Relaxed structures from a DFT study of La in place of Hf paired with a vacancy of O at the 180° domain wall on (010) in polar orthorhombic (Pca21) HfO2

They can include metastable forms and reference structures, such as a clean host or a free molecule. Learned potentials proposed many of the starting structures, and made any amorphous part.

The defect with the wall at one place (Hf71LaO143, charge +1), relaxed in r2SCAN+rVV10:
215
Lattice="5.0433 5.2312 0 -5.0433 5.2312 0 -0.0006 0.0002 45.3435" pbc="T T T"
O -1.23 1.546 0.015
O 1.276 3.773 0.009
O -1.246 4.076 0.007
O 3.797 4.076 0.007
O -3.751 6.303 0.014
O 1.292 6.303 0.014
O -1.23 6.777 0.015
O 1.276 9.004 0.01
Hf 0.1 2.527 1.231
Hf -2.422 5.32 1.23
Hf 2.621 5.32 1.23
Hf 0.1 7.758 1.231
O -0.698 0.726 2.242
O -0.698 5.957 2.241
O -3.22 7.12 2.242
O 1.823 7.12 2.242
O -0.784 3.376 2.833
O -3.305 4.47 2.833
O 1.738 4.47 2.833
O -0.784 8.607 2.833
Hf -2.513 2.768 3.888
Hf 2.53 2.768 3.888
Hf 0.008 5.077 3.888
Hf 0.008 10.309 3.888
O -1.242 1.41 4.868
O -3.764 6.435 4.868
O 1.28 6.435 4.868
O -1.242 6.641 4.868
O 1.281 3.827 5.246
O -1.24 4.018 5.246
O 3.803 4.018 5.246
O 1.281 9.058 5.246
Hf 0.016 2.451 6.221
Hf -2.505 5.393 6.221
Hf 2.538 5.393 6.221
Hf 0.017 7.683 6.221
O 1.832 1.917 7.211
O -0.69 5.927 7.211
O 4.353 5.927 7.211
O 1.832 7.148 7.211
O -0.688 3.307 7.917
O -3.209 4.537 7.917
O 1.834 4.537 7.917
O -0.688 8.538 7.917
Hf -2.509 2.779 8.891
Hf 2.534 2.779 8.891
Hf 0.012 5.065 8.89
Hf 0.012 10.296 8.89
O -1.256 1.401 9.883
O -3.778 6.443 9.883
O 1.265 6.443 9.883
O -1.256 6.632 9.883
O 1.276 3.814 10.26
O -1.246 4.029 10.26
O 3.797 4.029 10.26
O 1.276 9.046 10.26
Hf -0.008 2.462 11.224
Hf -2.53 5.381 11.224
Hf 2.514 5.381 11.224
Hf -0.008 7.693 11.224
O 1.703 1.84 12.303
O -0.819 6.003 12.303
O 4.224 6.003 12.303
O 1.702 7.071 12.303
O -0.719 3.343 12.881
O -3.241 4.5 12.882
O 1.803 4.5 12.882
O -0.719 8.573 12.881
Hf -2.44 2.704 13.878
Hf 2.603 2.704 13.879
Hf 0.081 5.137 13.879
Hf 0.08 10.368 13.879
O -1.301 1.458 15.131
O 1.275 3.679 15.11
O -1.246 4.159 15.112
O 3.797 4.159 15.111
O -3.823 6.381 15.133
O 1.22 6.38 15.134
O -1.301 6.689 15.132
O 1.276 8.91 15.11
Hf -0.082 2.702 16.296
Hf -2.604 5.135 16.297
Hf 2.439 5.134 16.298
Hf -0.08 7.933 16.298
O -1.818 3.329 17.337
O -4.342 4.506 17.336
O 0.705 4.504 17.34
O -1.819 8.558 17.335
O 0.74 1.865 17.951
O -1.784 5.965 17.955
O 3.262 5.968 17.951
O 0.739 7.097 17.953
Hf -0.031 0.151 18.958
Hf -0.033 5.374 18.963
Hf -2.556 7.688 18.957
Hf 2.492 7.688 18.96
O 1.222 3.814 19.969
O -1.296 4.011 19.973
O 3.743 4.013 19.962
O 1.225 9.057 19.959
O -1.321 1.393 20.354
O -3.845 6.446 20.361
O 1.2 6.444 20.352
O -1.325 6.625 20.355
Hf -0.052 2.769 21.304
Hf -2.579 5.062 21.294
Hf 2.469 5.059 21.287
Hf -0.058 8.02 21.274
O -1.895 3.296 22.297
O 3.153 3.296 22.309
O 0.621 4.538 22.286
O 0.604 9.785 22.282
O -1.918 5.912 23.036
O 3.138 5.883 23.024
O 0.617 7.16 23.009
O 0.612 1.931 23.079
Hf -0.054 5.439 23.938
Hf 2.437 7.651 23.945
Hf -0.06 0.152 23.992
Hf -2.579 7.681 23.982
O 1.209 3.908 24.91
O -1.302 3.992 24.917
O 1.238 9.099 24.863
O 3.73 3.982 25.001
O 1.172 6.457 25.4
O -1.346 6.611 25.372
O 3.687 6.616 25.353
O 1.164 1.312 25.509
Hf -0.139 2.89 26.125
Hf 2.458 5.04 26.343
Hf -2.56 5.066 26.331
Hf -0.047 7.994 26.313
O 0.739 9.695 27.13
O -1.775 3.356 27.372
O 3.25 3.387 27.445
O 0.67 4.36 27.37
O 3.016 6.034 27.987
O -2.151 5.993 28.101
O 0.519 7.159 28.1
La 0.017 0.108 29.008
Hf 0.003 5.357 29.092
Hf 2.468 7.683 29.097
Hf -2.354 7.747 29.235
O 1.223 3.809 29.953
O -1.287 4.049 30.045
O 3.746 3.966 30.218
O 1.297 8.948 30.206
O 1.262 6.373 30.408
O -1.327 1.491 30.485
O -3.689 6.606 30.489
O -1.183 6.593 30.47
Hf 0.005 2.794 31.462
Hf -2.516 5.067 31.482
Hf 2.517 5.1 31.515
Hf 0.014 7.986 31.541
O -4.343 4.568 32.436
O 0.71 4.552 32.403
O -1.793 3.349 32.465
O -1.81 8.548 32.484
O -1.772 5.952 33.134
O 0.712 1.935 33.153
O 3.259 5.947 33.152
O 0.78 7.128 33.152
Hf 0.031 0.178 34.167
Hf 0.029 5.396 34.166
Hf -2.503 7.683 34.171
Hf 2.572 7.696 34.175
O 1.274 3.849 35.092
O -1.241 4.021 35.111
O 3.8 4.02 35.107
O 1.28 9.074 35.092
O -1.224 1.398 35.508
O -3.749 6.462 35.51
O 1.296 6.463 35.505
O -1.221 6.621 35.495
Hf 0.027 2.793 36.497
Hf -2.498 5.066 36.495
Hf 2.547 5.068 36.491
Hf 0.025 8.021 36.487
O -1.807 3.305 37.448
O -4.328 4.547 37.447
O 0.717 4.548 37.448
O -1.81 8.533 37.444
O 0.721 1.924 38.167
O -1.799 5.929 38.165
O 3.244 5.928 38.165
O 0.72 7.157 38.164
Hf 0.022 0.167 39.165
Hf 0.023 5.4 39.165
Hf -2.499 7.687 39.164
Hf 2.543 7.686 39.164
O 1.275 3.833 40.121
O -1.247 4.021 40.12
O 3.796 4.02 40.12
O 1.274 9.064 40.121
O -1.234 1.41 40.504
O -3.756 6.443 40.504
O 1.288 6.443 40.504
O -1.234 6.642 40.504
Hf 0.032 2.772 41.496
Hf -2.49 5.08 41.495
Hf 2.553 5.08 41.496
Hf 0.032 8.004 41.496
O -1.71 3.37 42.529
O -4.232 4.483 42.529
O 0.812 4.483 42.529
O -1.71 8.601 42.529
O 0.745 1.896 43.132
O -1.776 5.957 43.132
O 3.267 5.957 43.132
O 0.745 7.127 43.132
Hf -0.048 0.091 44.156
Hf -0.048 5.322 44.156
Hf -2.569 7.76 44.156
Hf 2.474 7.76 44.156

The defect with the wall at one place (Hf71LaO143, charge +1), relaxed in r2SCAN+rVV10:
215
Lattice="5.0433 5.2312 0 -5.0433 5.2312 0 -0.0006 0.0002 45.3435" pbc="T T T"
O 1.205 3.749 0
O 1.205 8.982 0
Hf -0.025 2.507 1.153
Hf -2.548 5.3 1.153
Hf 2.494 5.301 1.155
Hf -0.021 7.738 1.156
O 1.697 1.864 2.203
O -0.819 5.933 2.203
O 4.228 5.93 2.196
O 1.709 7.103 2.196
O -0.858 3.333 2.808
O -3.377 4.466 2.812
O 1.663 4.464 2.81
O -0.855 8.568 2.809
Hf -2.608 2.747 3.818
Hf 2.433 2.745 3.812
Hf -0.09 5.052 3.817
Hf -0.08 10.292 3.812
O -3.861 6.415 4.846
O 1.169 6.417 4.817
O -1.358 6.616 4.834
O 3.694 6.613 4.826
O 1.205 3.795 5.22
O -1.325 4 5.207
O 3.724 3.993 5.199
O 1.203 9.039 5.223
Hf 2.455 5.36 6.135
Hf -0.087 7.669 6.134
Hf -0.076 2.416 6.161
Hf -2.6 5.368 6.162
O 1.721 7.11 7.138
O -0.776 5.923 7.161
O 4.279 5.879 7.154
O 1.71 1.868 7.253
O -0.785 3.298 7.842
O 1.775 4.511 7.879
O -3.276 4.552 7.922
O -0.742 8.524 7.892
Hf -0.026 5.043 8.774
Hf 2.403 7.961 8.778
Hf 2.485 2.769 8.874
Hf -0.067 10.274 8.858
O 3.693 6.601 9.681
O 1.196 6.408 9.829
O -1.322 6.57 9.822
O -1.323 3.933 10.136
O 3.716 3.986 10.213
O -3.817 6.467 10.15
O 1.211 9.014 10.236
O 1.193 3.777 10.259
Hf -0.227 2.461 11.076
Hf -2.46 5.225 11.111
Hf 2.428 5.362 11.209
Hf -0.052 7.622 11.208
O 4.233 5.949 11.957
O -0.691 5.811 12.131
O 1.776 7.148 12.232
O -0.936 8.354 12.828
O -0.596 3.182 12.93
O 1.827 4.421 12.933
O -3.007 4.612 12.891
Hf 0.007 5.088 13.943
La -0.051 10.387 13.891
Hf -2.507 2.806 13.978
Hf 2.577 2.89 14.214
O 1.29 6.469 14.893
O -1.19 6.632 14.924
O -3.678 6.629 14.96
O -1.325 1.551 15.091
O -1.242 4.078 15.259
O 1.226 3.974 15.398
O 1.333 9.045 15.377
O 3.71 3.914 15.501
Hf -2.488 5.422 16.339
Hf 0.02 2.518 16.374
Hf 2.51 5.475 16.392
Hf 0.039 7.681 16.365
O -0.646 0.699 17.289
O 1.857 1.959 17.314
O -0.669 5.921 17.294
O 1.823 7.168 17.348
O -0.717 3.349 18.024
O -3.198 4.568 18.024
O 1.838 4.563 18.053
O -0.653 8.538 18.061
Hf 2.531 2.807 19.039
Hf 0 5.091 19.048
Hf 0.005 10.317 19.024
Hf -2.532 2.823 19.057
O -1.254 1.416 19.959
O -3.774 6.482 19.969
O 1.265 6.484 19.98
O -1.252 6.638 19.972
O 1.25 3.867 20.381
O -1.268 4.027 20.383
O 3.776 4.029 20.383
O 1.254 9.107 20.386
Hf -0.003 2.466 21.356
Hf -2.527 5.429 21.363
Hf 2.521 5.424 21.359
Hf -0.004 7.702 21.361
O 1.829 1.954 22.317
O -0.694 5.944 22.319
O 4.351 5.941 22.315
O 1.83 7.187 22.316
O -0.7 3.329 23.037
O -3.223 4.565 23.041
O 1.822 4.565 23.038
O -0.701 8.561 23.041
Hf -2.53 2.804 24.032
Hf 2.512 2.804 24.033
Hf -0.009 5.088 24.031
Hf -0.01 10.32 24.032
O -1.267 1.422 24.99
O -3.789 6.469 24.991
O 1.254 6.469 24.99
O -1.268 6.653 24.991
O 1.244 3.845 25.375
O -1.277 4.045 25.375
O 3.766 4.045 25.375
O 1.244 9.076 25.375
Hf -0.027 2.483 26.36
Hf -2.549 5.404 26.362
Hf 2.494 5.405 26.362
Hf -0.027 7.714 26.36
O 1.709 1.883 27.398
O -0.811 6.004 27.398
O 4.232 6.004 27.398
O 1.709 7.114 27.398
O -0.748 3.357 28
O -3.267 4.531 28.003
O 1.776 4.531 28.002
O -0.748 8.588 28
Hf -2.477 2.722 29.019
Hf 2.567 2.722 29.019
Hf 0.04 5.156 29.021
Hf 0.041 10.387 29.021
O -1.293 1.47 30.217
O 1.222 3.697 30.222
O -1.298 4.172 30.228
O 3.746 4.173 30.228
O -3.816 6.4 30.228
O 1.228 6.4 30.228
O -1.293 6.701 30.217
O 1.222 8.928 30.223
Hf -0.113 2.713 31.434
Hf -2.64 5.147 31.436
Hf 2.404 5.147 31.436
Hf -0.113 7.944 31.434
O -1.846 3.341 32.449
O 3.198 3.341 32.449
O 0.678 4.51 32.452
O 0.678 9.741 32.452
O 0.748 1.86 33.047
O -1.772 5.992 33.047
O 3.271 5.992 33.047
O 0.748 7.091 33.047
Hf -0.043 0.154 34.094
Hf -0.043 5.386 34.094
Hf -2.564 7.697 34.092
Hf 2.479 7.697 34.092
O 1.205 3.821 35.076
O -1.316 4.027 35.076
O 3.727 4.027 35.076
O 1.205 9.052 35.076
O -1.323 1.403 35.456
O -3.844 6.445 35.456
O 1.199 6.445 35.456
O -1.323 6.634 35.456
Hf -0.061 2.779 36.424
Hf -2.583 5.066 36.423
Hf 2.461 5.066 36.423
Hf -0.061 8.01 36.424
O -1.88 3.311 37.419
O 3.163 3.311 37.419
O 0.642 4.533 37.419
O 0.642 9.764 37.419
O 0.629 1.919 38.124
O -1.892 5.922 38.124
O 3.151 5.922 38.124
O 0.629 7.151 38.124
Hf -0.076 0.161 39.093
Hf -0.076 5.392 39.093
Hf -2.597 7.679 39.092
Hf 2.446 7.68 39.092
O 1.189 3.823 40.09
O -1.332 4.014 40.09
O 3.712 4.014 40.09
O 1.189 9.054 40.09
O -1.346 1.411 40.465
O -3.868 6.427 40.466
O 1.175 6.427 40.466
O -1.347 6.642 40.466
Hf -0.065 2.762 41.427
Hf -2.588 5.072 41.424
Hf 2.456 5.072 41.424
Hf -0.066 7.993 41.426
O -1.773 3.388 42.516
O 0.75 4.446 42.514
O -1.773 8.619 42.515
O 0.75 9.677 42.514
O 0.632 1.875 43.085
O -1.889 5.96 43.083
O 3.155 5.96 43.081
O 0.631 7.106 43.085
Hf 2.349 2.517 44.079
Hf -0.179 5.308 44.075
Hf 4.865 5.308 44.075
Hf 2.347 7.747 44.077
O -1.382 1.532 45.316
O -1.318 4.064 45.333
O 3.725 4.064 45.332
O -3.9 6.282 45.312
O 1.142 6.281 45.312
O -1.381 6.763 45.32

The defect with the wall at one place (Hf71LaO143, charge +1), relaxed in r2SCAN+rVV10:
215
Lattice="5.0433 5.2312 0 -5.0433 5.2312 0 -0.0006 0.0002 45.3435" pbc="T T T"
O -1.266 1.542 -0.002
O 1.267 3.769 0.002
O -1.254 4.073 0.001
O 3.789 4.073 0.001
O -3.787 6.3 -0.003
O 1.256 6.3 -0.002
O -1.266 6.773 -0.002
O 1.267 9.001 0.001
Hf 0.072 2.525 1.201
Hf -2.45 5.317 1.201
Hf 2.593 5.317 1.201
Hf 0.072 7.756 1.201
O 1.797 1.888 2.224
O -0.724 5.953 2.224
O 4.319 5.953 2.224
O 1.797 7.119 2.224
O -0.794 3.366 2.823
O -3.315 4.475 2.823
O 1.728 4.475 2.823
O -0.794 8.597 2.823
Hf -2.532 2.766 3.86
Hf 2.511 2.766 3.86
Hf -0.011 5.075 3.86
Hf -0.011 10.306 3.86
O -1.266 1.406 4.853
O -3.788 6.435 4.853
O 1.255 6.435 4.853
O -1.266 6.637 4.853
O 1.267 3.824 5.232
O -1.255 4.017 5.232
O 3.788 4.016 5.232
O 1.267 9.055 5.232
Hf -0.003 2.45 6.193
Hf -2.525 5.391 6.193
Hf 2.518 5.39 6.193
Hf -0.003 7.681 6.193
O 1.809 1.912 7.197
O -0.713 5.929 7.197
O 4.331 5.928 7.197
O 1.809 7.143 7.197
O -0.701 3.303 7.902
O -3.223 4.537 7.902
O 1.821 4.536 7.902
O -0.701 8.535 7.902
Hf -2.523 2.777 8.862
Hf 2.521 2.777 8.863
Hf -0.001 5.063 8.862
Hf -0.001 10.294 8.863
O -1.276 1.399 9.87
O -3.796 6.44 9.871
O 1.246 6.44 9.869
O -1.275 6.631 9.872
O 1.267 3.808 10.244
O -1.255 4.032 10.243
O 3.788 4.032 10.244
O 1.267 9.04 10.244
Hf -0.024 2.461 11.196
Hf -2.543 5.378 11.198
Hf 2.498 5.379 11.198
Hf -0.022 7.693 11.198
O 1.666 1.824 12.3
O -0.851 6.016 12.302
O 4.191 6.015 12.3
O 1.675 7.061 12.294
O -0.732 3.349 12.857
O -3.251 4.495 12.862
O 1.789 4.492 12.861
O -0.73 8.582 12.86
Hf -2.442 2.699 13.849
Hf 2.598 2.701 13.844
Hf 0.079 10.373 13.848
Hf 0.073 5.132 13.852
O -1.322 1.46 15.126
O 1.275 3.668 15.092
O -1.243 4.153 15.097
O 3.795 4.16 15.088
O -3.849 6.377 15.14
O 1.197 6.379 15.12
O -1.328 6.691 15.125
O 1.277 8.909 15.088
Hf -0.084 2.696 16.285
Hf -2.614 5.128 16.274
Hf 2.432 5.134 16.263
Hf -0.097 7.948 16.255
O -1.839 3.32 17.311
O 0.674 4.513 17.297
O -1.835 8.552 17.327
O 0.659 9.766 17.296
O 3.238 5.936 17.936
O 0.715 7.105 17.922
O 0.703 1.886 18.006
O -1.823 5.961 17.952
Hf -0.03 5.42 18.907
Hf 2.46 7.67 18.913
Hf -0.036 0.138 18.964
Hf -2.555 7.699 18.953
O 1.222 3.886 19.902
O -1.285 4.011 19.915
O 1.249 9.079 19.858
O 3.745 4.003 19.996
O -1.35 1.401 20.311
O -1.339 6.624 20.336
O 1.179 6.442 20.364
O 1.165 1.292 20.489
Hf -0.13 2.882 21.114
Hf 2.466 5.045 21.325
Hf -2.544 5.071 21.316
Hf -0.033 7.989 21.296
O -4.264 4.436 22.137
O -1.745 3.364 22.368
O 0.699 4.35 22.361
O -1.765 8.627 22.439
O 3.048 6.05 22.951
O -2.121 6.001 23.078
O 0.544 7.14 23.072
La 0.019 0.103 23.988
Hf 0.004 5.353 24.071
Hf 2.473 7.684 24.075
Hf -2.351 7.751 24.217
O 1.224 3.805 24.941
O -1.286 4.05 25.034
O 3.747 3.967 25.204
O 1.299 8.942 25.191
O 1.264 6.367 25.387
O -1.327 1.49 25.468
O -3.687 6.6 25.469
O -1.181 6.597 25.451
Hf 0.005 2.791 26.444
Hf -2.516 5.065 26.465
Hf 2.516 5.099 26.498
Hf 0.015 7.983 26.524
O 0.712 4.548 27.389
O -4.341 4.566 27.42
O -1.792 3.346 27.451
O -1.808 8.546 27.468
O 0.714 1.931 28.137
O -1.77 5.95 28.117
O 3.26 5.945 28.136
O 0.782 7.125 28.136
Hf 0.031 0.176 29.15
Hf 0.029 5.394 29.148
Hf -2.502 7.68 29.153
Hf 2.573 7.693 29.158
O 1.274 3.847 30.076
O -1.24 4.017 30.094
O 3.801 4.016 30.09
O 1.28 9.072 30.075
O -1.224 1.393 30.494
O -3.75 6.461 30.495
O 1.295 6.462 30.491
O -1.222 6.617 30.481
Hf 0.026 2.792 31.478
Hf -2.5 5.062 31.476
Hf 2.546 5.063 31.472
Hf 0.024 8.02 31.468
O -1.817 3.297 32.426
O -4.337 4.549 32.424
O 0.707 4.55 32.426
O -1.82 8.525 32.422
O 0.715 1.925 33.155
O -1.805 5.922 33.153
O 3.238 5.921 33.154
O 0.714 7.158 33.153
Hf 0.026 0.169 34.148
Hf 0.027 5.402 34.148
Hf -2.495 7.678 34.148
Hf 2.547 7.677 34.148
O 1.279 3.843 35.085
O -1.242 4.004 35.084
O 3.801 4.003 35.084
O 1.279 9.074 35.085
O -1.233 1.385 35.497
O -3.754 6.461 35.497
O 1.289 6.461 35.498
O -1.232 6.617 35.497
Hf 0.021 2.786 36.465
Hf -2.5 5.059 36.465
Hf 2.543 5.059 36.466
Hf 0.021 8.018 36.466
O -1.814 3.301 37.432
O -4.335 4.544 37.433
O 0.708 4.544 37.433
O -1.814 8.533 37.432
O 0.704 1.925 38.154
O -1.818 5.921 38.154
O 3.226 5.921 38.154
O 0.704 7.156 38.154
Hf 0.008 0.164 39.138
Hf 0.008 5.395 39.138
Hf -2.514 7.681 39.138
Hf 2.53 7.681 39.138
O 1.265 3.829 40.107
O -1.257 4.015 40.107
O 3.787 4.015 40.107
O 1.265 9.061 40.107
O -1.253 1.407 40.49
O -3.775 6.437 40.49
O 1.268 6.437 40.49
O -1.253 6.638 40.49
Hf 0.017 2.768 41.469
Hf -2.505 5.076 41.469
Hf 2.538 5.076 41.469
Hf 0.017 8 41.469
O -1.717 3.373 42.52
O -4.238 4.472 42.52
O 0.805 4.472 42.52
O -1.717 8.604 42.52
O 0.721 1.889 43.115
O -1.801 5.955 43.115
O 3.243 5.955 43.115
O 0.721 7.121 43.115
Hf -0.075 0.087 44.127
Hf -0.076 5.318 44.127
Hf -2.597 7.756 44.127
Hf 2.446 7.756 44.127

The defect with the wall at one place (Hf71LaO143, charge +1), relaxed in r2SCAN+rVV10:
215
Lattice="5.0433 5.2312 0 -5.0433 5.2312 0 -0.0006 0.0002 45.3435" pbc="T T T"
O -1.28 1.565 0
O 1.25 3.792 0.005
O -1.28 6.796 -0.001
O 1.25 9.023 0.005
Hf 0.065 2.539 1.203
Hf -2.463 5.336 1.201
Hf 2.581 5.336 1.201
Hf 0.065 7.77 1.203
O 1.791 1.902 2.224
O -0.729 5.962 2.221
O 4.315 5.962 2.221
O 1.791 7.133 2.224
O -0.796 3.378 2.824
O -3.316 4.486 2.824
O 1.728 4.486 2.824
O -0.796 8.609 2.824
Hf -2.531 2.777 3.863
Hf 2.512 2.777 3.863
Hf -0.01 5.087 3.861
Hf -0.01 10.318 3.861
O -1.26 1.415 4.85
O -3.781 6.445 4.85
O 1.262 6.445 4.851
O -1.26 6.646 4.85
O 1.271 3.837 5.234
O -1.25 4.023 5.233
O 3.793 4.022 5.233
O 1.271 9.068 5.233
Hf 0.008 2.455 6.194
Hf -2.515 5.401 6.194
Hf 2.529 5.401 6.194
Hf 0.008 7.686 6.193
O 1.835 1.929 7.188
O -0.687 5.927 7.189
O 4.358 5.926 7.187
O 1.835 7.159 7.189
O -0.679 3.305 7.908
O -3.201 4.547 7.908
O 1.844 4.547 7.909
O -0.679 8.537 7.908
Hf -2.51 2.788 8.867
Hf 2.535 2.788 8.867
Hf 0.013 5.063 8.866
Hf 0.011 10.293 8.866
O -1.255 1.387 9.844
O -3.774 6.46 9.845
O 1.267 6.459 9.848
O -1.254 6.62 9.85
O 1.283 3.84 10.257
O -1.239 4.008 10.254
O 3.805 4.004 10.258
O 1.283 9.074 10.256
Hf 0.013 2.443 11.183
Hf -2.508 5.402 11.184
Hf 2.537 5.398 11.19
Hf 0.017 7.678 11.19
O 1.834 1.914 12.203
O -0.687 5.931 12.203
O 4.373 5.917 12.188
O 1.85 7.153 12.19
O -0.659 3.299 12.903
O -3.18 4.548 12.913
O 1.871 4.539 12.917
O -0.644 8.525 12.925
Hf -2.484 2.795 13.855
Hf 2.562 2.771 13.866
Hf 0.035 5.052 13.857
Hf 0.047 10.3 13.861
O -1.235 1.395 14.834
O 1.277 6.455 14.845
O -3.738 6.435 14.905
O -1.237 6.62 14.899
O -1.218 4.038 15.235
O 3.836 4.008 15.246
O 1.31 3.803 15.251
O 1.319 9.063 15.275
Hf 0.014 2.43 16.196
Hf -2.49 5.371 16.246
Hf 2.563 5.386 16.166
Hf 0.04 7.687 16.163
O 4.317 5.932 17.205
O 1.784 7.107 17.201
O 1.691 1.837 17.377
O -0.785 6.083 17.359
O -0.747 3.411 17.776
O 1.849 4.498 17.843
O -0.607 8.634 17.89
O -3.168 4.582 17.98
Hf -2.445 2.686 18.817
Hf 0.107 5.018 18.837
Hf -2.297 8.005 18.79
Hf 0.064 10.346 18.93
O -0.995 1.526 19.69
O 1.396 6.261 19.963
O 1.238 3.494 20.058
O 1.251 8.848 20.103
O -1.207 4.023 20.175
O 3.747 4.146 20.183
O -1.437 6.619 20.154
O -4.151 5.992 21.157
Hf -0.15 2.524 21.29
Hf 0.019 7.711 21.273
Hf -2.474 4.93 21.473
Hf 2.285 4.89 21.469
O 0.536 5.994 22.297
O 3.362 6.37 22.488
O 1.365 3.37 22.558
O -1.204 8.671 22.625
O 1.408 8.737 22.574
O -1.127 3.682 22.729
O -2.169 6.04 23.123
La -4.97 5.209 23.788
Hf -2.469 2.582 24.071
Hf -0.195 5.25 24.059
Hf -2.501 7.852 24.131
O 1.388 6.289 24.895
O 1.072 3.799 25.06
O -1.436 4.064 25.18
O 3.615 4.069 25.154
O 1.209 8.873 25.239
O -1.266 1.475 25.387
O -3.696 6.564 25.413
O -1.106 6.652 25.355
Hf 2.4 5.195 26.407
Hf -0.07 2.775 26.474
Hf -2.643 5.112 26.507
Hf -0.179 8.082 26.549
O 0.638 4.619 27.376
O -1.825 3.402 27.506
O 3.121 3.419 27.459
O -4.415 4.609 27.452
O 0.761 7.141 28.025
O 0.695 1.955 28.138
O 3.227 6.016 28.075
O -1.804 6.055 28.075
Hf -0.048 5.429 29.115
Hf 2.492 7.728 29.14
Hf -0.062 0.229 29.16
Hf -2.579 7.739 29.163
O 1.189 3.887 30.075
O -1.32 4.076 30.096
O 3.714 4.071 30.088
O 1.194 9.106 30.067
O 1.217 1.277 30.498
O -1.309 1.444 30.485
O 1.206 6.495 30.453
O -1.302 6.672 30.466
Hf -0.055 2.839 31.479
Hf -2.575 5.107 31.471
Hf 2.458 5.113 31.472
Hf -0.053 8.061 31.465
O -1.889 3.343 32.425
O 3.15 3.342 32.417
O -4.409 4.59 32.419
O 0.636 4.592 32.426
O -1.867 5.968 33.143
O 3.174 5.965 33.146
O 0.656 7.195 33.138
O 0.646 1.97 33.152
Hf -0.037 0.211 34.144
Hf -0.038 5.445 34.148
Hf -2.56 7.72 34.143
Hf 2.485 7.718 34.146
O 1.218 3.884 35.082
O -1.304 4.045 35.082
O 3.739 4.045 35.08
O 1.217 9.113 35.08
O -1.293 1.426 35.493
O -3.813 6.499 35.492
O 1.229 6.501 35.492
O -1.293 6.66 35.491
Hf -0.035 2.824 36.465
Hf -2.558 5.1 36.464
Hf 2.486 5.099 36.464
Hf -0.035 8.056 36.466
O -1.867 3.34 37.429
O 3.177 3.341 37.429
O -4.387 4.581 37.429
O 0.656 4.581 37.429
O 0.658 1.962 38.149
O -1.862 5.958 38.149
O 3.18 5.957 38.15
O 0.658 7.193 38.149
Hf -0.035 0.201 39.138
Hf -0.035 5.432 39.138
Hf -2.556 7.716 39.137
Hf 2.487 7.716 39.137
O 1.225 3.864 40.104
O -1.296 4.049 40.104
O 3.747 4.049 40.104
O 1.225 9.095 40.104
O -1.291 1.442 40.487
O -3.812 6.471 40.486
O 1.231 6.471 40.487
O -1.291 6.673 40.486
Hf -0.017 2.8 41.47
Hf -2.54 5.109 41.467
Hf 2.504 5.109 41.468
Hf -0.017 8.031 41.47
O -1.752 3.403 42.515
O -4.272 4.505 42.515
O 0.772 4.505 42.515
O -1.751 8.635 42.515
O 0.697 1.924 43.115
O -1.822 5.985 43.112
O 3.221 5.985 43.112
O 0.697 7.155 43.115
Hf -0.098 0.116 44.127
Hf 2.43 2.55 44.129
Hf -0.098 5.347 44.127
Hf 2.43 7.781 44.129
O -1.274 4.094 45.335
O 3.769 4.094 45.335
O -3.8 6.321 45.337
O 1.244 6.321 45.337
